Relaxed structures: P-6m2 TaN(11-20) on P63/mmc ScAl3C3(0001)

4 cells of TaN(11-20) on 6 of ScAl3C3(0001), with [1-101] along [01-10]; the film is strained by +0.5% and −1.2% in the plane and +0.4% along its normal. The learned potential PET-MAD placed the film on the substrate, for up to three pairs of terminations. DFT then relaxed up to 6 Å on each side of the interface, with the rest of the substrate held and the rest of the film rigid, and the same atoms of each slab alone.

The interface (54 Al, 54 C, 32 N, 18 Sc and 32 Ta atoms), relaxed in r2SCAN+rVV10:
190
Lattice="-5.0137 -2.8947 0 5.0137 -8.684 0 0 0 50.4" pbc="T T F"
Sc 0.122 -11.506 7.209
Sc -1.55 -8.611 7.209
Sc -3.221 -5.717 7.209
C 3.436 -7.667 8.253
C 1.765 -4.772 8.253
C 0.093 -1.877 8.253
C 1.58 -10.664 8.458
C -0.091 -7.769 8.458
C -1.762 -4.874 8.458
Al 1.574 -6.812 8.857
Al -0.097 -3.917 8.857
Al -1.768 -1.022 8.857
Al 0.094 -9.594 9.104
Al -1.577 -6.699 9.104
Al -3.249 -3.804 9.104
Al 0.002 -7.719 11.018
Al 3.334 -7.726 10.972
C 1.672 -6.756 10.972
Al -1.669 -4.825 11.018
Al 1.662 -4.832 10.972
C 0 -3.861 10.972
Al -3.341 -1.93 11.018
Al -0.009 -1.937 10.972
C -1.671 -0.967 10.972
C -0.008 -9.655 11.066
C -1.68 -6.76 11.066
C -3.351 -3.866 11.066
Al 0 -9.649 13.035
Al -1.671 -6.754 13.035
Al 1.671 -6.754 13.035
Al -3.343 -3.86 13.035
Al 0 -3.86 13.035
Al -1.671 -0.965 13.035
C 0 -7.719 13.743
C 3.342 -7.719 13.743
C -1.671 -4.824 13.743
C 1.671 -4.824 13.743
C -3.343 -1.93 13.743
C 0 -1.93 13.743
Sc 1.671 -8.684 15.199
Sc 0 -5.789 15.199
Sc 3.342 -5.789 15.199
Sc -1.671 -2.895 15.199
Sc 1.671 -2.895 15.199
Sc 0 0 15.199
C 0 -9.649 16.655
C -1.671 -6.754 16.655
C 1.671 -6.754 16.655
C -3.343 -3.86 16.655
C 0 -3.86 16.655
C -1.671 -0.965 16.655
Al 0 -7.719 17.364
Al 3.342 -7.719 17.364
Al -1.671 -4.824 17.364
Al 1.671 -4.824 17.364
Al -3.343 -1.93 17.364
Al 0 -1.93 17.364
Al 0 -9.649 19.372
C 0 -7.719 19.372
C 3.342 -7.719 19.372
Al -1.671 -6.754 19.372
Al 1.671 -6.754 19.372
C -1.671 -4.824 19.372
C 1.671 -4.824 19.372
Al -3.343 -3.86 19.372
Al 0 -3.86 19.372
C -3.343 -1.93 19.372
C 0 -1.93 19.372
Al -1.671 -0.965 19.372
Al 0 -7.719 21.38
Al 3.342 -7.719 21.38
Al -1.671 -4.824 21.38
Al 1.671 -4.824 21.38
Al -3.343 -1.93 21.38
Al 0 -1.93 21.38
C 0 -9.649 22.089
C -1.671 -6.754 22.089
C 1.671 -6.754 22.089
C -3.343 -3.86 22.089
C 0 -3.86 22.089
C -1.671 -0.965 22.089
Sc 1.671 -8.684 23.545
Sc 0 -5.789 23.545
Sc 3.342 -5.789 23.545
Sc -1.671 -2.895 23.545
Sc 1.671 -2.895 23.545
Sc 0 0 23.545
C 0 -7.719 25.001
C 3.342 -7.719 25.001
C -1.671 -4.824 25.001
C 1.671 -4.824 25.001
C -3.343 -1.93 25.001
C 0 -1.93 25.001
Al 0 -9.649 25.71
Al -1.671 -6.754 25.71
Al 1.671 -6.754 25.71
Al -3.343 -3.86 25.71
Al 0 -3.86 25.71
Al -1.671 -0.965 25.71
Al 3.332 -7.696 27.509
Al -3.353 -1.936 27.52
Al 1.678 -4.81 27.598
C -0.004 -9.703 27.724
C 3.326 -9.634 27.674
C 1.689 -6.731 27.743
Al -1.684 -4.855 27.666
C -3.318 -3.837 27.722
C -1.679 -6.767 27.771
C -0.01 -3.897 27.756
Al 0.011 -7.752 28.006
Al 0.033 -1.95 27.968
Al 3.259 -9.505 29.574
Al -0.107 -9.825 29.79
Al 1.724 -6.646 29.798
Al -0.121 -4.008 29.811
Al -3.27 -3.706 29.764
Al -1.595 -6.806 29.919
C 0.07 -7.823 30.089
C 0.019 -1.919 30.105
C 1.702 -10.591 30.647
C -1.754 -4.826 30.567
C 3.288 -7.773 30.655
C 1.645 -4.867 30.779
Sc 1.391 -8.592 31.547
Sc 1.534 -2.813 31.53
Sc -1.281 -1.719 31.797
Ta 3.805 -7.079 32.899
Ta 1.357 -5.521 32.898
Ta -1.183 -4.266 32.991
Ta -3.694 -2.652 32.997
N 1.804 -7.551 33.248
N -0.606 -6.214 33.15
N -0.639 -0.376 33.219
N -3.204 -4.677 33.257
Ta 0.113 -7.697 34.42
N 3.045 -5.521 34.401
N -1.973 -2.627 34.422
N 0.545 -9.886 34.463
Ta 2.627 -9.132 34.48
Ta -2.382 -6.269 34.468
N 0.548 -4.107 34.464
Ta 0.12 -1.937 34.477
Ta 3.886 -6.975 35.927
Ta 1.377 -5.532 35.934
Ta -1.133 -4.093 35.943
Ta -3.635 -2.632 35.945
N 1.794 -7.701 35.956
N -0.713 -6.262 35.956
N -3.218 -4.82 35.964
N -0.713 -0.468 35.956
N 0.542 -9.874 37.415
Ta 2.631 -9.148 37.411
Ta 0.123 -7.703 37.401
Ta -2.382 -6.258 37.411
N 3.048 -5.533 37.41
N 0.541 -4.09 37.416
N -1.968 -2.636 37.416
Ta 0.123 -1.917 37.409
N 1.798 -7.7 38.881
Ta 3.881 -6.983 38.887
N -0.709 -6.253 38.881
Ta 1.374 -5.535 38.887
N -3.215 -4.806 38.881
Ta -1.133 -4.088 38.887
Ta -3.64 -2.641 38.887
N -0.709 -0.464 38.881
N 0.538 -9.882 40.328
Ta 2.627 -9.157 40.345
Ta 0.12 -7.709 40.345
Ta -2.386 -6.262 40.345
N 3.045 -5.54 40.328
N 0.538 -4.093 40.328
N -1.969 -2.645 40.328
Ta 0.121 -1.92 40.345
N 1.793 -7.714 41.836
N -0.714 -6.267 41.836
N -3.221 -4.819 41.836
N -0.714 -0.477 41.836
Ta 3.887 -6.978 41.861
Ta 1.38 -5.531 41.861
Ta -1.127 -4.083 41.861
Ta -3.634 -2.636 41.861
N 0.582 -9.81 43.15
N 3.089 -5.468 43.15
N 0.582 -4.02 43.15
N -1.925 -2.573 43.15
Ta 2.566 -9.258 43.196
Ta 0.06 -7.811 43.196
Ta -2.447 -6.364 43.196
Ta 0.06 -2.022 43.196

The strained slab of P-6m2 TaN(11-20) alone (32 N and 32 Ta atoms), relaxed in r2SCAN+rVV10:
64
Lattice="-5.0137 -2.8947 0 5.0137 -8.684 0 0 0 24" pbc="T T F"
Ta 3.809 -7.056 6.938
Ta 1.302 -5.609 6.938
Ta -1.205 -4.162 6.938
Ta -3.711 -2.715 6.938
N 4.337 -9.036 7.001
N 1.83 -7.589 7.001
N -0.677 -6.141 7.001
N -3.184 -4.694 7.001
N 0.525 -9.852 8.304
Ta 2.61 -9.135 8.294
Ta 0.103 -7.687 8.294
Ta -2.404 -6.24 8.294
N 3.032 -5.51 8.304
N 0.525 -4.063 8.304
N -1.982 -2.615 8.304
Ta 0.103 -1.898 8.294
N 1.765 -7.705 9.801
Ta 3.859 -6.972 9.795
N -0.742 -6.258 9.801
Ta 1.352 -5.524 9.795
N -3.249 -4.81 9.801
Ta -1.155 -4.077 9.795
Ta -3.662 -2.63 9.795
N -0.742 -0.468 9.801
N 0.515 -9.87 11.265
Ta 2.604 -9.147 11.256
Ta 0.097 -7.7 11.256
Ta -2.41 -6.253 11.256
N 3.022 -5.528 11.265
N 0.515 -4.08 11.265
N -1.992 -2.633 11.265
Ta 0.097 -1.91 11.256
N 1.772 -7.695 12.733
Ta 3.855 -6.977 12.738
N -0.734 -6.248 12.733
Ta 1.348 -5.53 12.738
N -3.241 -4.8 12.733
Ta -1.158 -4.083 12.738
Ta -3.665 -2.635 12.738
N -0.734 -0.458 12.733
N 0.512 -9.876 14.179
Ta 2.602 -9.151 14.196
Ta 0.095 -7.704 14.196
Ta -2.412 -6.256 14.196
N 3.019 -5.534 14.179
N 0.512 -4.087 14.179
N -1.995 -2.64 14.179
Ta 0.095 -1.915 14.196
N 1.767 -7.709 15.687
Ta 3.861 -6.972 15.712
N -0.74 -6.261 15.687
Ta 1.354 -5.525 15.712
N -3.246 -4.814 15.687
Ta -1.153 -4.078 15.712
Ta -3.66 -2.631 15.712
N -0.74 -0.472 15.687
N 0.557 -9.804 17.001
Ta 2.54 -9.253 17.047
Ta 0.034 -7.806 17.047
Ta -2.473 -6.358 17.047
N 3.063 -5.462 17.001
N 0.557 -4.015 17.001
N -1.95 -2.568 17.001
Ta 0.034 -2.016 17.047
